Relaxed surfaces of TeCu18Au6In (Amm2)

Miller indices refer to the conventional cell with roughly a = 3.8 Å, b = 3.7 Å, c = 53.5 Å. A slab's termination, or an adsorbate's site, needn't be the most stable one. Unless it was free, the lattice is the bulk crystal's, which may come from another functional.

A (001) slab (6 Au, 18 Cu, 1 In and 1 Te atoms), relaxed in r2SCAN with the first 16 atoms held:
26
Lattice="3.7312 0 0 0 3.7457 0 0 0 38.9481" pbc="T T F"
Au 0 0 13.105
Cu 1.866 1.873 13.085
Cu 1.866 0 14.964
Cu 0 1.873 14.969
Au 0 0 16.833
Cu 1.866 1.873 16.83
Cu 1.866 0 18.699
Cu 0 1.873 18.7
Au 0 0 20.566
Cu 1.866 1.873 20.567
Cu 1.866 0 22.432
Cu 0 1.873 22.432
Au 0 0 24.297
Cu 1.866 1.873 24.303
Cu 1.866 0 26.16
Cu 0 1.873 26.162
In 0 1.873 7.21
Au 0 0 9.326
Cu 1.866 1.873 9.472
Cu 1.866 0 11.225
Cu 0 1.873 11.255
Au 0 0 28.029
Cu 1.866 1.873 27.99
Cu 1.866 0 29.906
Cu 0 1.873 29.907
Te 0 0 31.682

A (119) slab (30 Au, 90 Cu, 5 In and 5 Te atoms), relaxed in r2SCAN with the first 43 atoms held:
130
Lattice="5.2869 0 0 1.2755 29.1186 0 0 0 26.161" pbc="T T F"
Au 1.234 19.941 11.114
Cu 3.878 19.938 11.112
Cu 1.265 0.957 11.306
Cu 3.909 0.956 11.305
Cu 2.561 17.699 11.559
Cu 5.205 17.695 11.557
Cu 1.224 27.839 11.753
Au 3.868 27.833 11.75
Cu 1.245 15.44 11.996
Au 3.888 15.458 12.004
Cu 2.551 25.591 12.195
Cu 5.195 25.591 12.195
Te 5.225 6.623 12.394
Cu 2.572 13.197 12.44
Cu 5.215 13.22 12.45
Au 1.234 23.349 12.639
Cu 3.878 23.35 12.639
Cu 1.265 4.371 12.834
Cu 3.909 4.376 12.836
Au 1.255 10.921 12.869
Cu 3.898 11.038 12.921
Cu 2.561 21.105 13.083
Cu 5.205 21.104 13.083
In 2.582 8.421 13.198
Au 2.592 2.116 13.273
Cu 5.236 2.125 13.277
Cu 1.245 18.858 13.525
Au 3.888 18.861 13.527
Cu 2.551 28.994 13.718
Cu 5.195 28.996 13.718
Cu 2.572 16.615 13.97
Cu 5.215 16.619 13.971
Au 1.234 26.753 14.163
Cu 3.878 26.759 14.165
Au 1.255 14.378 14.416
Cu 3.898 14.36 14.408
Cu 2.561 24.511 14.608
Cu 5.205 24.511 14.607
Te 2.592 5.543 14.806
Cu 2.582 12.14 14.863
Cu 5.225 12.117 14.853
Cu 1.245 22.27 15.052
Au 3.888 22.269 15.052
Te 5.227 8.513 7.027
Cu 1.237 17.536 7.298
Au 3.883 17.564 7.252
Cu 2.634 27.621 7.592
Cu 5.102 27.62 7.592
Cu 2.593 15.348 7.713
Cu 5.174 15.339 7.708
In 2.665 10.647 7.757
Au 1.227 25.444 7.79
Cu 3.869 25.484 7.886
Au 1.24 13.124 8.072
Cu 1.214 6.561 8.179
Cu 3.963 6.566 8.176
Cu 3.882 13.258 8.16
Cu 2.51 23.238 8.326
Cu 5.236 23.238 8.328
Au 2.59 4.351 8.479
Cu 5.234 4.385 8.542
Au 3.875 21.034 8.631
Cu 1.231 21.09 8.717
Cu 1.32 2.101 8.949
Cu 3.86 2.101 8.947
Cu 2.545 18.84 9.097
Cu 5.212 18.838 9.099
Au 6.509 29.023 9.245
Cu 3.866 29.022 9.276
Au 1.24 16.55 9.645
Cu 3.882 16.544 9.634
In 5.307 9.65 9.815
Cu 2.524 26.683 9.832
Cu 5.213 26.683 9.832
Te 2.613 8.049 10.055
Cu 2.556 14.255 10.085
Cu 5.202 14.261 10.058
Cu 1.229 24.431 10.24
Au 3.872 24.422 10.257
Cu 1.291 5.535 10.457
Cu 3.895 5.52 10.453
Au 3.86 11.935 10.457
Cu 1.22 12.077 10.525
Cu 2.559 22.169 10.672
Cu 5.194 22.171 10.673
Cu 2.589 3.228 10.892
Au 5.233 3.215 10.883
Au 3.951 9.819 15.186
Cu 1.262 3.3 15.346
Cu 3.937 3.298 15.343
Cu 1.3 9.947 15.277
Cu 2.566 20.042 15.493
Cu 5.218 20.042 15.491
Au 5.246 1.005 15.643
Cu 2.602 1.01 15.691
In 5.254 7.314 15.67
Au 1.254 17.794 15.907
Cu 3.898 17.785 15.926
Cu 2.555 27.876 16.124
Cu 5.207 27.88 16.125
Cu 2.607 15.549 16.332
Cu 5.207 15.543 16.33
Cu 1.241 25.604 16.545
Au 3.886 25.633 16.535
Cu 1.282 13.222 16.868
Au 3.925 13.236 16.907
Cu 5.199 23.348 17.059
Cu 2.582 23.35 17.061
Cu 2.602 11.043 17.166
Cu 5.298 11.053 17.188
Cu 3.897 21.112 17.453
Au 1.255 21.166 17.542
Te 5.248 4.113 17.64
Cu 3.98 8.922 17.627
Cu 1.326 1.974 17.672
Cu 3.882 1.981 17.674
Au 1.335 8.844 17.67
In 2.764 6.407 17.841
Cu 2.622 18.969 17.842
Cu 5.183 18.97 17.839
Cu 6.526 28.887 18.057
Au 3.884 28.938 18.156
Cu 1.268 16.736 18.286
Au 3.911 16.769 18.381
Cu 2.521 26.76 18.495
Cu 5.25 26.759 18.495
Cu 2.507 14.6 18.576
Cu 5.333 14.602 18.578
Au 1.245 24.544 18.947
Cu 3.889 24.589 18.879

A (119) slab (30 Au, 90 Cu, 5 In and 5 Te atoms), relaxed in r2SCAN with the first 44 atoms held:
130
Lattice="5.2869 0 0 1.2755 29.1186 0 0 0 26.1528" pbc="T T F"
Cu 3.898 11.038 10.947
Cu 2.561 21.105 11.109
Cu 5.205 21.104 11.109
In 2.582 8.421 11.224
Au 2.592 2.116 11.298
Cu 5.236 2.125 11.303
Cu 1.245 18.858 11.551
Au 3.888 18.861 11.553
Cu 2.551 28.994 11.744
Cu 5.195 28.996 11.744
Cu 2.572 16.615 11.996
Cu 5.215 16.619 11.997
Au 1.234 26.753 12.189
Cu 3.878 26.759 12.191
Au 1.255 14.378 12.442
Cu 3.898 14.36 12.434
Cu 2.561 24.511 12.633
Cu 5.205 24.511 12.633
Te 2.592 5.543 12.832
Cu 2.582 12.14 12.889
Cu 5.225 12.117 12.878
Cu 1.245 22.27 13.078
Au 3.888 22.269 13.078
Cu 1.276 3.296 13.275
Cu 3.919 3.291 13.272
Au 3.909 9.841 13.308
Cu 1.265 9.958 13.36
Cu 2.572 20.024 13.521
Cu 5.215 20.025 13.522
In 5.236 7.341 13.637
Cu 2.602 1.045 13.715
Au 5.246 1.036 13.711
Au 1.255 17.781 13.965
Cu 3.898 17.778 13.964
Cu 2.561 27.916 14.157
Cu 5.205 27.915 14.157
Cu 2.582 15.54 14.41
Cu 5.225 15.536 14.408
Cu 1.245 25.679 14.604
Au 3.888 25.673 14.602
Cu 1.265 13.28 14.847
Au 3.909 13.298 14.855
Cu 2.572 23.431 15.046
Cu 5.215 23.432 15.046
Te 2.34 7.125 7.107
Cu 2.657 18.611 7.397
Cu 5.126 18.607 7.398
Au 6.488 28.857 7.425
Cu 3.842 28.826 7.47
Au 1.255 16.429 7.599
Cu 3.896 16.469 7.689
Cu 2.497 26.631 7.891
Cu 5.218 26.63 7.888
Cu 2.54 14.213 8.15
Cu 5.265 14.227 8.153
Au 3.869 24.424 8.218
Cu 1.223 24.48 8.307
In 0.856 9.36 8.387
Cu 1.163 5.423 8.524
Au 3.918 11.996 8.497
Cu 3.711 5.493 8.571
Cu 1.262 12.102 8.563
Cu 2.605 22.207 8.745
Cu 5.15 22.207 8.745
Au 5.143 3.245 8.893
Cu 2.509 3.292 8.939
Au 1.241 20.018 9.05
Cu 3.884 20.015 9.083
Cu 1.247 1.035 9.275
Cu 3.863 1.018 9.267
Cu 2.544 17.689 9.641
Cu 5.238 17.688 9.64
Au 3.859 27.853 9.821
Cu 6.505 27.876 9.815
Cu 1.253 15.425 10.045
Au 3.896 15.437 10.065
Cu 2.551 25.589 10.23
Cu 5.192 25.594 10.23
Te 5.128 6.993 10.277
Cu 2.575 13.161 10.483
Cu 5.225 13.172 10.508
Au 1.234 23.347 10.685
Cu 3.879 23.358 10.674
Cu 1.225 4.428 10.86
Cu 3.903 4.447 10.86
Au 1.246 10.854 10.877
Cu 2.614 11.061 15.294
Cu 5.275 11.091 15.287
Te 5.226 4.317 15.376
Au 1.255 21.182 15.47
Cu 3.897 21.176 15.486
Au 1.343 8.76 15.631
Cu 3.988 8.904 15.737
Cu 1.302 2.148 15.825
Cu 3.886 2.151 15.82
Cu 2.583 18.937 15.925
Cu 5.223 18.942 15.925
In 2.688 6.272 16.101
Au 3.881 29 16.091
Cu 6.523 29 16.139
Cu 1.268 16.665 16.34
Au 3.913 16.683 16.33
Cu 5.22 26.747 16.547
Cu 2.552 26.751 16.547
Cu 2.623 14.403 16.864
Cu 5.24 14.398 16.863
Cu 3.892 24.434 17.049
Au 1.25 24.443 17.085
Cu 3.969 12.148 17.243
Au 1.323 12.22 17.352
Cu 2.624 22.273 17.437
Cu 5.173 22.276 17.437
Cu 2.707 10.02 17.628
Cu 5.306 10.012 17.601
Cu 1.263 20.022 17.853
Au 3.907 20.072 17.949
Cu 1.234 0.877 18.13
Cu 3.97 0.872 18.124
Te 2.588 2.99 18.146
Au 4.061 7.795 18.117
Cu 1.428 7.891 18.072
In 0.306 5.403 18.286
Cu 2.551 17.874 18.272
Cu 5.275 17.874 18.274
Cu 3.885 27.819 18.494
Au 1.242 27.843 18.606
Au 1.279 15.645 18.73
Cu 3.924 15.682 18.676
Cu 2.661 25.699 18.808
Cu 5.117 25.698 18.807

A (001) slab (12 Au, 36 Cu, 2 In and 2 Te atoms), relaxed in r2SCAN with the first 38 atoms held:
52
Lattice="5.2869 0 0 0.0205 5.2869 0 0 0 40.918" pbc="T T F"
Cu 1.327 1.322 11.415
Cu 3.981 3.965 11.415
Cu 0 0 13.189
Cu 2.643 0 13.214
Cu 0.01 2.643 13.214
Cu 2.654 2.643 13.189
Cu 1.327 1.322 15.055
Au 3.97 1.322 15.075
Au 1.337 3.965 15.075
Cu 3.981 3.965 15.055
Cu 0 0 16.934
Cu 2.643 0 16.939
Cu 0.01 2.643 16.939
Cu 2.654 2.643 16.934
Cu 1.327 1.322 18.8
Au 3.97 1.322 18.803
Au 1.337 3.965 18.803
Cu 3.981 3.965 18.8
Cu 0 0 20.669
Cu 2.643 0 20.669
Cu 0.01 2.643 20.669
Cu 2.654 2.643 20.669
Cu 1.327 1.322 22.537
Au 3.97 1.322 22.536
Au 1.337 3.965 22.536
Cu 3.981 3.965 22.537
Cu 0 0 24.402
Cu 2.643 0 24.402
Cu 0.01 2.643 24.402
Cu 2.654 2.643 24.402
Cu 1.327 1.322 26.273
Au 3.97 1.322 26.266
Au 1.337 3.965 26.266
Cu 3.981 3.965 26.273
Cu 0 0 28.13
Cu 2.643 0 28.132
Cu 0.01 2.643 28.132
Cu 2.654 2.643 28.13
Te 4.707 0.582 7.5
In 2.327 0.225 9.149
In 5.074 2.961 9.149
Au 1.37 3.933 11.24
Au 3.968 1.324 11.307
Cu 1.326 1.322 29.978
Au 3.969 1.323 29.956
Au 1.337 3.965 30.046
Cu 3.981 3.966 29.978
Cu 0.03 2.664 31.853
Cu 2.63 2.667 31.855
Cu 0.043 5.264 31.855
Cu 2.643 5.267 31.853
Te 3.97 1.322 33.569

A (117) slab (30 Au, 90 Cu, 5 In and 5 Te atoms), relaxed in r2SCAN with the first 45 atoms held:
130
Lattice="5.2869 0 0 -1.3577 28.1424 0 0 0 26.7794" pbc="T T F"
Au 1.296 16.834 11.529
Cu 3.94 16.835 11.529
Au 3.929 24.745 11.484
Cu 1.286 24.755 11.487
Cu 1.306 8.899 11.566
Au 3.95 8.918 11.572
Cu -0.031 22.553 12.12
Cu 2.613 22.551 12.119
Cu -0.01 6.726 12.209
Cu 2.633 6.702 12.2
Cu -0.021 14.636 12.163
Cu 2.623 14.636 12.163
Te 0 0.149 12.718
Au 1.317 4.472 12.823
Cu 1.306 12.436 12.797
Au 3.95 12.439 12.798
Au 1.296 20.356 12.755
Cu 3.94 20.362 12.757
Cu 3.96 4.593 12.865
Cu -0.031 26.085 13.35
In 2.643 2.009 13.366
Cu -0.01 10.244 13.433
Cu 2.633 10.239 13.432
Cu -0.021 18.161 13.39
Cu 2.623 18.161 13.39
Cu 2.613 26.091 13.351
Cu 1.306 15.966 14.025
Au 3.95 15.965 14.025
Au 1.296 23.876 13.98
Cu 3.94 23.886 13.983
Au 1.317 8.049 14.069
Cu 3.96 8.03 14.062
Cu -0.021 21.682 14.616
Cu 2.623 21.684 14.616
Cu 0 5.833 14.697
Cu 2.643 5.857 14.705
Cu -0.01 13.767 14.66
Cu 2.633 13.767 14.66
Te 1.296 27.422 15.215
Au 3.97 3.603 15.32
Au 1.317 11.569 15.294
Cu 3.96 11.566 15.293
Cu 1.306 19.493 15.254
Au 3.95 19.487 15.251
Cu 1.327 3.724 15.362
Te 0.018 1.563 7.173
Cu 0.064 16.248 7.397
Cu 2.528 16.245 7.401
Cu -0.096 8.283 7.463
Cu 2.708 8.295 7.467
In 2.718 3.627 7.65
Au 3.942 14.109 7.782
Au 1.293 22.088 7.83
Au 1.301 6.118 7.895
Cu 1.297 14.145 7.876
Cu 3.937 22.061 7.882
Cu 3.945 6.233 7.975
Cu -0.069 11.962 8.498
Cu 2.67 11.966 8.496
Cu 0.017 19.914 8.461
Cu 2.571 19.913 8.46
Cu -0.074 27.875 8.528
Cu 2.678 27.877 8.52
Au 3.939 17.762 8.941
Au 1.305 9.82 8.987
Cu 3.946 9.817 9.018
Cu 1.295 17.768 8.973
Au 1.298 25.699 8.989
Cu 3.942 25.737 9.04
Cu -0.039 23.511 9.561
Cu 2.625 23.509 9.559
Cu -0.043 15.503 9.718
Cu 2.64 15.501 9.721
Cu -0.011 7.537 9.777
Cu 2.606 7.527 9.797
In 0.074 2.948 9.853
Te 2.674 1.407 10.219
Au 1.299 13.289 10.333
Cu 3.944 13.291 10.312
Cu 1.293 21.275 10.294
Au 3.936 21.253 10.3
Au 3.912 5.242 10.368
Cu 1.278 5.393 10.412
Cu -0.013 11.083 10.94
Cu 2.622 11.084 10.934
Cu -0.028 19.021 10.887
Cu 2.619 19.018 10.887
Cu -0.006 27.02 10.878
Cu 2.601 27.013 10.872
In 0.017 1.162 15.944
Cu -0.004 9.39 15.924
Cu 2.647 9.394 15.928
Cu -0.01 17.293 15.881
Cu 2.629 17.293 15.88
Cu -0.036 25.246 15.935
Cu 2.646 25.245 15.931
Au 3.95 22.987 16.427
Cu 1.327 7.156 16.525
Au 3.974 7.183 16.513
Au 1.313 15.07 16.479
Cu 3.957 15.058 16.488
Cu 1.306 22.994 16.48
Cu -0.002 20.773 17.076
Cu 2.62 20.776 17.075
Cu 0.004 4.973 17.234
Cu 2.673 4.97 17.219
Cu 0.01 12.829 17.2
Cu 2.626 12.83 17.2
Cu 4.006 2.877 17.832
Cu 1.324 10.627 17.785
Au 1.313 18.519 17.821
Cu 3.956 18.502 17.791
Au 1.364 2.817 17.856
Au 3.967 10.695 17.869
In 2.759 0.39 18.165
Te 3.962 26.308 18.152
Cu 2.615 8.526 18.348
Cu -0.052 16.38 18.335
Cu 2.681 16.378 18.331
Cu 0.032 24.179 18.348
Cu 2.589 24.188 18.346
Cu 0.043 8.527 18.352
Cu 3.979 6.375 18.936
Cu 1.316 14.237 18.898
Cu 3.955 22.039 18.917
Au 1.338 6.359 19.008
Au 3.96 14.204 18.96
Au 1.313 22.079 19.02
Cu -0.1 19.954 19.408
Cu 2.726 19.953 19.408

A (117) slab (30 Au, 90 Cu, 5 In and 5 Te atoms), relaxed in r2SCAN with the first 52 atoms held:
130
Lattice="5.2869 0 0 -1.3577 28.1424 0 0 0 26.313" pbc="T T F"
Cu 1.306 23.017 10.932
Au 3.95 23.007 10.929
Cu 1.327 7.161 11.011
Au 3.97 7.18 11.017
Au 1.317 15.096 10.974
Cu 3.96 15.097 10.974
Cu 2.654 4.964 11.645
Cu 0 12.898 11.608
Cu 2.643 12.898 11.608
Cu -0.01 20.814 11.565
Cu 2.633 20.813 11.564
Cu 0.01 4.988 11.654
Cu 1.327 10.697 12.242
Au 3.97 10.7 12.243
Au 1.317 18.618 12.2
Cu 3.96 18.624 12.202
Te 3.95 26.553 12.163
Au 1.337 2.734 12.268
Cu 3.981 2.855 12.31
In 2.664 0.271 12.811
Cu 0 16.423 12.835
Cu 2.643 16.423 12.835
Cu -0.01 24.347 12.794
Cu 2.633 24.352 12.796
Cu 0.01 8.505 12.878
Cu 2.654 8.501 12.877
Au 1.317 22.138 13.425
Cu 3.96 22.148 13.428
Au 1.337 6.311 13.514
Cu 3.981 6.292 13.507
Cu 1.327 14.227 13.47
Au 3.97 14.226 13.47
Cu 0.021 4.095 14.142
Cu 0.01 12.029 14.105
Cu 2.654 12.029 14.104
Cu 0 19.944 14.061
Cu 2.643 19.945 14.061
Cu 2.664 4.119 14.15
Au 1.337 9.831 14.739
Cu 3.981 9.828 14.738
Au 3.97 17.749 14.696
Cu 1.327 17.755 14.698
Te 1.317 25.684 14.66
Au 3.991 1.864 14.765
Cu 1.347 1.986 14.807
Cu 0.01 15.554 15.332
Cu 2.654 15.554 15.332
Cu 0 23.483 15.293
Cu 2.643 23.478 15.291
In -1.327 27.544 15.307
Cu 0.021 7.632 15.373
Cu 2.664 7.636 15.375
Te -1.345 27.95 6.589
In 2.687 1.839 6.979
Au 3.966 12.405 7.325
Au 1.311 20.329 7.276
Cu 3.954 20.308 7.323
Au 1.324 4.354 7.433
Cu 1.321 12.38 7.374
Cu 3.96 4.459 7.463
Cu 0.029 18.153 7.921
Cu 2.596 18.152 7.922
Cu -0.036 10.22 7.966
Cu 2.684 10.223 7.965
Cu -0.074 26.151 7.991
Cu 2.681 26.15 7.985
Au 3.959 15.98 8.412
Au 1.307 23.966 8.435
Au 1.328 8.051 8.475
Cu 3.967 8.109 8.543
Cu 1.315 16.044 8.491
Cu 3.952 24.007 8.486
Cu -0.024 21.773 8.997
Cu 2.642 21.772 8.996
Cu -0.012 5.876 9.085
Cu 2.647 5.861 9.135
Cu 0.01 13.832 9.056
Cu 2.627 13.832 9.056
In 0.054 1.258 9.256
Te 1.302 27.884 9.6
Cu 1.313 19.54 9.74
Au 3.955 19.522 9.745
Au 3.951 3.577 9.842
Au 1.322 11.593 9.793
Cu 3.965 11.595 9.785
Cu 1.309 3.718 9.892
Cu -0.011 17.293 10.339
Cu 2.642 17.29 10.339
Cu 0.01 25.279 10.325
Cu 2.615 25.267 10.321
Cu 0.01 9.365 10.388
Cu 2.642 9.367 10.387
Au 1.335 13.357 15.94
Cu 1.327 21.244 15.923
Au 3.971 21.246 15.871
Cu 1.346 5.428 15.997
Au 3.989 5.451 15.982
Cu 3.98 13.349 15.958
Cu 0.02 19.037 16.521
Cu 2.64 19.039 16.521
Cu 2.663 3.246 16.589
Cu 0.043 3.264 16.59
Cu 2.679 11.15 16.555
Cu 0 11.151 16.555
Cu 3.978 16.777 17.237
Au 1.366 0.982 17.296
Cu 4 1.097 17.29
Cu 1.343 8.893 17.287
Au 3.99 8.904 17.314
Au 1.335 16.791 17.269
Te 3.985 24.572 17.531
In 1.382 26.691 17.639
Cu 0.071 6.765 17.822
Cu 2.624 6.767 17.813
Cu -0.029 14.66 17.79
Cu 2.706 14.659 17.787
Cu 0.059 22.452 17.766
Cu 2.607 22.462 17.767
Cu 3.996 4.594 18.442
Cu 1.341 12.492 18.404
Cu 3.977 20.31 18.357
Au 1.351 4.637 18.548
Au 3.985 12.525 18.499
Au 1.335 20.355 18.464
Cu -0.038 2.495 18.904
Cu 2.755 2.503 18.919
Cu 0.114 10.389 18.88
Cu 2.574 10.389 18.878
Cu -0.077 18.227 18.855
Cu 2.747 18.225 18.857

A (115) slab (24 Au, 72 Cu, 4 In and 4 Te atoms), relaxed in r2SCAN with the first 40 atoms held:
104
Lattice="5.2869 0 0 1.2961 27.3873 0 0 0 23.9869" pbc="T T F"
Te 2.633 0.791 10.025
Cu 2.613 22.407 9.952
Cu 5.256 22.409 9.952
In 5.277 2.703 10.5
Cu 1.306 8.762 10.645
Au 3.95 8.781 10.649
Cu 2.623 14.529 10.717
Cu 5.266 14.529 10.717
Au 1.296 20.28 10.785
Cu 3.94 20.286 10.786
Cu 2.613 26.044 10.856
Cu 5.256 26.039 10.854
Cu 2.633 6.632 11.477
Cu 5.277 6.656 11.483
Cu 1.306 12.396 11.548
Au 3.95 12.399 11.549
Cu 2.623 18.151 11.617
Cu 5.266 18.151 11.617
Au 1.296 23.896 11.684
Cu 3.94 23.906 11.686
Au 1.317 4.467 12.301
Cu 3.96 4.592 12.332
Cu 2.633 10.267 12.381
Cu 5.277 10.271 12.382
Au 3.95 16.022 12.45
Cu 1.306 16.023 12.45
Cu 2.623 21.771 12.517
Cu 5.266 21.77 12.517
Te 5.287 0.153 12.59
In 2.643 2.065 13.065
Au 1.317 8.143 13.215
Cu 3.96 8.124 13.21
Cu 2.633 13.891 13.282
Cu 5.277 13.891 13.282
Au 3.95 19.642 13.35
Cu 1.306 19.648 13.351
Cu 2.623 25.401 13.42
Cu 5.266 25.407 13.421
Cu 2.643 6.018 14.048
Cu 5.287 5.994 14.042
Te 5.244 0.654 6.562
Au 1.342 5.673 7.284
Cu 3.966 5.818 7.308
In 5.083 3.378 7.435
Cu 1.298 17.277 7.443
Au 3.943 17.302 7.375
Cu 2.722 11.465 7.487
Cu 5.183 11.461 7.487
Cu 2.524 22.987 7.594
Cu 5.335 22.989 7.594
Au 1.314 9.364 8.033
Cu 3.956 9.392 8.102
Au 3.933 20.874 8.139
Cu 2.665 15.193 8.204
Cu 5.223 15.194 8.203
Cu 1.29 20.923 8.218
Cu 2.523 26.731 8.346
Cu 5.305 26.726 8.342
Cu 2.646 7.282 8.869
Cu 5.276 7.301 8.906
Au 1.303 13.103 8.892
Cu 3.949 13.115 8.924
Cu 2.607 18.822 9.02
Cu 5.272 18.825 9.02
Au 3.925 24.605 9.037
Cu 1.283 24.599 9.068
Au 3.909 5.067 9.763
Cu 1.303 5.283 9.823
Cu 2.602 10.917 9.857
Cu 5.297 10.908 9.859
Au 1.301 16.672 9.926
Cu 3.944 16.69 9.916
Cu 3.958 11.733 14.084
Au 1.314 11.751 14.071
Cu 2.606 17.515 14.149
Cu 5.298 17.515 14.149
Cu 1.305 23.213 14.233
Au 3.948 23.217 14.192
Au 3.977 3.805 14.914
Cu 1.325 3.922 14.902
Cu 2.627 9.607 14.973
Cu 5.294 9.608 14.97
Au 1.314 15.325 15.092
Cu 3.956 15.312 15.072
Cu 2.643 21.069 15.081
Cu 5.261 21.066 15.083
In 5.352 1.397 15.459
Te 3.963 26.6 15.569
Cu 1.323 7.509 15.772
Cu 2.68 13.233 15.791
Cu 5.239 13.236 15.8
Au 3.964 7.569 15.868
Cu 3.953 18.996 15.912
Au 1.311 19.052 16.016
Cu 2.587 24.527 16.017
Cu 5.319 24.517 16.019
Cu 2.578 5.456 16.402
Cu 5.365 5.459 16.403
Cu 2.72 16.941 16.524
Cu 5.192 16.943 16.523
Au 3.964 11.127 16.621
Cu 1.316 11.151 16.557
Cu 3.952 22.448 16.712
Au 1.311 22.443 16.801

A (102) slab (18 Au, 54 Cu, 3 In and 3 Te atoms), relaxed in r2SCAN with the first 32 atoms held:
78
Lattice="3.7312 0 0 -1.8656 26.8407 0 0 0 26.4852" pbc="T T F"
Cu 1.866 7.507 11.116
Cu 1.866 20.724 11.144
Cu 0 5.667 11.375
Au 0 18.857 11.408
Cu 1.866 3.813 11.636
Cu 1.866 17.016 11.667
Cu 0 1.963 11.897
Au 0 15.166 11.928
Cu 1.866 13.318 12.188
Au 0 11.469 12.449
In 0 24.995 12.434
Cu 1.866 9.622 12.709
Cu 1.866 22.742 12.751
Au 0 7.775 12.969
Cu 0 20.961 13.002
Cu 1.866 5.929 13.23
Cu 1.866 19.138 13.259
Au 0 4.085 13.49
Cu 0 17.273 13.522
Cu 1.866 2.218 13.753
Cu 1.866 15.43 13.782
Te 0 0.367 14.013
Cu 0 13.579 14.043
Cu 1.866 11.729 14.304
Cu 0 9.883 14.564
Au 0 23.131 14.588
Cu 1.866 8.03 14.825
Cu 1.866 21.247 14.853
Cu 0 6.189 15.084
Au 0 19.38 15.117
Cu 1.866 4.336 15.345
Cu 1.866 17.539 15.376
Au 0 21.967 7.272
Cu 1.866 20.168 7.586
Au 0 18.312 7.706
Cu 1.866 16.499 8.077
Au 0 14.637 8.221
Cu 1.866 12.809 8.607
Au 0 10.946 8.746
In 0 24.44 8.709
Cu 1.866 9.112 9.126
Cu 1.866 22.252 9.06
Au 0 7.256 9.265
Cu 0 20.412 9.335
Cu 1.866 5.436 9.63
Cu 1.866 18.579 9.558
Te 0 0.077 9.815
Au 0 3.62 9.788
Cu 0 16.733 9.812
Cu 1.866 1.8 10.095
Cu 1.866 14.902 10.068
Cu 0 13.051 10.333
Cu 1.866 11.207 10.59
Cu 0 9.36 10.854
Au 0 22.626 10.9
Au 0 15.692 15.638
Cu 0 2.449 15.698
Cu 1.866 13.846 15.904
Au 0 12.001 16.162
Cu 1.866 10.162 16.429
Cu 1.866 23.161 16.399
In 0 25.395 16.351
Au 0 8.328 16.683
Cu 0 21.446 16.656
Cu 1.866 6.509 16.905
Cu 1.866 19.641 16.903
Au 0 4.683 17.151
Cu 0 17.792 17.167
Cu 1.866 15.946 17.426
Cu 1.866 2.826 17.544
Cu 0 14.104 17.688
Cu 1.866 12.257 17.953
Te 0 1.117 18.081
Cu 0 10.419 18.221
Cu 1.866 8.575 18.483
Cu 0 6.771 18.748
Cu 1.866 5.084 18.981
Cu 0 3.405 19.297

A (011) slab (18 Au, 54 Cu, 3 In and 3 Te atoms), relaxed in r2SCAN with the first 28 atoms held:
78
Lattice="3.7457 0 0 0 26.6434 0 0 0 25.2371" pbc="T T F"
Cu 0 24.805 10.623
In 1.873 1.992 10.892
Au 0 4.134 11.042
Cu 1.873 6.056 11.177
Au 0 7.912 11.308
Cu 1.873 9.771 11.438
Au 0 11.631 11.569
Cu 1.873 13.493 11.699
Au 0 15.355 11.83
Cu 1.873 17.216 11.961
Au 0 19.076 12.091
Cu 1.873 20.937 12.222
Au 0 22.794 12.352
Cu 1.873 24.668 12.484
Te 0 26.539 12.615
Cu 1.873 4.131 12.912
Cu 0 5.9 13.037
Cu 1.873 7.762 13.167
Cu 0 9.636 13.299
Cu 1.873 11.497 13.429
Cu 0 13.362 13.56
Cu 1.873 15.226 13.691
Cu 0 17.085 13.822
Cu 1.873 18.952 13.953
Cu 0 20.805 14.083
Cu 1.873 22.673 14.214
Cu 0 24.543 14.345
In 1.873 1.73 14.614
Au 0 4.38 7.459
In 1.873 2.23 7.639
Cu 1.873 6.331 7.589
Au 0 8.198 7.572
Cu 1.873 10.038 7.827
Au 0 11.897 7.843
Cu 1.873 13.742 8.094
Au 0 15.601 8.103
Cu 1.873 17.449 8.349
Te 0 26.403 8.322
Au 0 19.305 8.358
Cu 1.873 21.132 8.612
Au 0 22.938 8.647
Cu 1.873 24.745 8.814
Cu 1.873 4.456 9.25
Cu 0 6.208 9.322
Cu 1.873 8.056 9.439
Cu 0 9.906 9.567
Cu 1.873 11.76 9.701
Cu 0 13.622 9.833
Cu 1.873 15.477 9.961
Cu 0 17.332 10.092
Cu 1.873 19.173 10.221
Cu 0 21.022 10.37
Cu 1.873 22.894 10.505
Au 0 3.842 14.796
Cu 1.873 5.837 14.833
Au 0 7.699 15.008
Cu 1.873 9.535 15.178
Au 0 11.379 15.298
Cu 1.873 13.235 15.431
Au 0 15.091 15.559
Cu 1.873 16.943 15.698
Au 0 18.792 15.822
Cu 1.873 20.624 15.916
Au 0 22.467 16.027
Cu 1.873 24.352 16.244
Cu 1.873 4.185 16.58
Te 0 26.097 16.635
Cu 0 5.758 16.663
Cu 1.873 7.519 16.811
Cu 0 9.39 16.964
Cu 1.873 11.25 17.097
Cu 0 13.106 17.228
Cu 1.873 14.957 17.357
Cu 0 16.813 17.495
Cu 1.873 18.678 17.624
Cu 0 20.502 17.761
Cu 1.873 22.214 17.87
Cu 0 23.925 18.045
